Relaxed structures: Fm-3m Al(100) on Fd-3m ZnCr2O4(100)

4 cells of Al(100) on 1 of ZnCr2O4(100), with [01-1] along [011]; the film is strained by +4.9% and +3.6% in the plane and −4.0% along its normal. The learned potential PET-MAD placed the film on the substrate, for up to three pairs of terminations. DFT then relaxed up to 6 Å on each side of the interface, with the rest of the substrate held and the rest of the film rigid, and the same atoms of each slab alone.

The interface (Al24Cr18O36Zn9), relaxed in r2SCAN+rVV10:
87
Lattice="5.8641 0 0 -0.0701 5.8637 0 0 0 43.2" pbc="T T F"
O 0.386 0.128 6.583
O 2.293 2.94 6.98
Cr 1.266 1.533 7.053
Zn -0.014 4.917 8.059
Cr 2.898 3.001 8.788
O 4.161 1.53 8.913
O 1.526 1.418 8.991
O 4.214 4.498 9.016
O 1.581 4.51 9.144
Cr 2.959 0.134 9.229
Zn 5.731 1.479 10.07
O 2.897 3.095 10.953
Cr 1.427 4.387 11.11
Cr 4.345 4.372 11.111
O 2.903 5.741 11.108
O 5.818 3.069 11.203
O 5.789 5.723 11.201
Zn 2.915 1.546 12.152
O 1.291 4.415 13.093
O 4.468 4.38 13.093
Cr 0 0 13.193
Cr -0.035 2.932 13.193
O 4.503 1.449 13.292
O 1.326 1.483 13.292
Zn 2.88 4.398 14.236
O 5.845 0.122 15.179
O -0.016 2.809 15.179
Cr 1.448 1.466 15.278
Cr 4.381 1.466 15.278
O 2.913 0.122 15.378
O 2.916 2.809 15.378
Zn -0.052 4.398 16.321
O 1.571 1.449 17.265
O 4.258 1.483 17.265
Cr 2.932 0 17.364
Cr 2.897 2.932 17.364
O 1.536 4.38 17.463
O 4.223 4.415 17.463
Zn -0.018 1.466 18.407
O 2.878 3.054 19.35
Cr 1.413 4.398 19.45
Cr 4.346 4.398 19.45
O 2.881 5.741 19.35
O 5.81 3.054 19.549
O -0.051 5.741 19.549
Zn 2.904 1.474 20.509
O 1.255 4.412 21.411
O 4.506 4.384 21.404
Cr 5.821 2.907 21.549
Cr 0.001 0.012 21.555
O 4.486 1.423 21.673
O 1.326 1.459 21.683
Zn 2.891 4.516 22.382
O 5.809 2.821 23.514
O 2.943 2.856 23.491
O 5.835 0.149 23.561
Cr 4.339 1.447 23.675
Cr 1.485 1.524 23.692
O 2.873 0.014 23.82
Zn 5.638 4.43 24.746
Cr 2.467 4.07 24.983
O 1.658 2.282 25.517
O 4.409 1.416 25.691
Al 4.41 2.929 26.635
Al 3.979 5.745 26.57
Al 1.17 5.049 27.045
Al 1.354 2.036 27.197
Al 5.618 0.532 28.845
Al 2.845 3.57 28.827
Al 2.842 0.581 28.924
Al 5.694 3.513 28.898
Al 1.316 2.052 30.811
Al 4.239 2.05 30.883
Al 1.276 4.991 30.855
Al 4.206 4.964 30.898
Al 2.801 0.559 32.806
Al 5.733 0.559 32.806
Al 2.766 3.491 32.806
Al 5.698 3.491 32.806
Al 1.317 2.024 34.744
Al 4.249 2.024 34.744
Al 1.282 4.956 34.744
Al 4.214 4.956 34.744
Al 2.796 0.556 36.702
Al 5.729 0.556 36.702
Al 2.761 3.487 36.702
Al 5.694 3.487 36.702

The strained slab of Fm-3m Al(100) alone (Al24), relaxed in r2SCAN+rVV10:
24
Lattice="5.8641 0 0 -0.0701 5.8637 0 0 0 23.04" pbc="T T F"
Al 1.234 1.978 6.622
Al 4.166 1.978 6.622
Al 1.198 4.91 6.622
Al 4.131 4.91 6.622
Al 2.717 0.513 8.574
Al 5.649 0.513 8.574
Al 2.682 3.445 8.574
Al 5.614 3.445 8.574
Al 1.234 1.98 10.574
Al 4.167 1.98 10.574
Al 1.199 4.911 10.574
Al 4.131 4.911 10.574
Al 2.718 0.514 12.495
Al 5.65 0.514 12.495
Al 2.683 3.446 12.495
Al 5.615 3.446 12.495
Al 1.234 1.979 14.434
Al 4.166 1.979 14.434
Al 1.199 4.911 14.434
Al 4.131 4.911 14.434
Al 2.714 0.511 16.392
Al 5.646 0.511 16.392
Al 2.679 3.443 16.392
Al 5.611 3.443 16.392

The interface (Al24Cr18O36Zn9), relaxed in r2SCAN+rVV10:
87
Lattice="5.8641 0 0 -0.0701 5.8637 0 0 0 44.8" pbc="T T F"
O 5.64 0.024 7.205
O 0.963 3.127 7.301
Cr 0.5 1.507 7.609
Zn 0.007 4.417 8.3
O 1.57 1.398 9.363
O 4.154 1.536 9.382
Cr 2.834 2.919 9.534
O 4.186 4.396 9.521
Cr 2.992 0.053 9.605
O 1.605 4.447 9.623
Zn 5.77 1.459 10.537
O 2.877 3.068 11.504
O 2.907 5.735 11.538
Cr 1.42 4.415 11.593
Cr 4.354 4.374 11.572
O 5.822 3.061 11.673
O -0.068 5.73 11.677
Zn 2.916 1.482 12.651
O 1.291 4.415 13.571
O 4.468 4.38 13.571
Cr 0 0 13.67
Cr -0.035 2.932 13.67
O 4.503 1.449 13.77
O 1.326 1.483 13.77
Zn 2.88 4.398 14.713
O 5.845 0.122 15.657
O -0.016 2.809 15.657
Cr 1.448 1.466 15.756
Cr 4.381 1.466 15.756
O 2.913 0.122 15.855
O 2.916 2.809 15.855
Zn -0.052 4.398 16.799
O 1.571 1.449 17.742
O 4.258 1.483 17.742
Cr 2.932 0 17.842
Cr 2.897 2.932 17.842
O 1.536 4.38 17.941
O 4.223 4.415 17.941
Zn -0.018 1.466 18.884
O 2.878 3.054 19.828
O 2.881 5.741 19.828
Cr 1.413 4.398 19.927
Cr 4.346 4.398 19.927
O 5.81 3.054 20.027
O -0.051 5.741 20.027
Zn 2.915 1.467 20.994
O 1.292 4.439 21.906
O 4.474 4.403 21.906
Cr 0.005 0.028 22.02
Cr -0.029 2.957 22.03
O 1.328 1.52 22.136
O 4.513 1.48 22.119
Zn 2.885 4.505 23.079
O 5.843 0.193 23.988
O -0.015 2.837 23.999
O 2.914 0.243 24.104
Cr 1.48 1.483 24.118
Cr 4.339 1.506 24.093
O 2.912 2.863 24.209
Zn -0.046 4.451 25.063
Cr 2.884 3.232 26.1
O 1.457 4.533 26.268
O 4.312 4.548 26.256
Al 1.38 1.725 27.615
Al 4.404 1.747 27.648
Al 1.385 4.804 27.972
Al 4.361 4.815 27.962
Al 2.883 3.237 29.582
Al 5.814 3.256 29.646
Al 2.925 0.46 29.677
Al 5.856 0.463 29.704
Al 1.447 1.905 31.647
Al 4.367 1.904 31.649
Al 1.407 4.813 31.59
Al 4.328 4.81 31.588
Al 2.922 0.422 33.517
Al 5.854 0.422 33.517
Al 2.887 3.354 33.517
Al 5.819 3.354 33.517
Al 1.437 1.887 35.455
Al 4.369 1.887 35.455
Al 1.402 4.819 35.455
Al 4.334 4.819 35.455
Al 2.917 0.419 37.413
Al 5.849 0.419 37.413
Al 2.882 3.351 37.413
Al 5.814 3.351 37.413
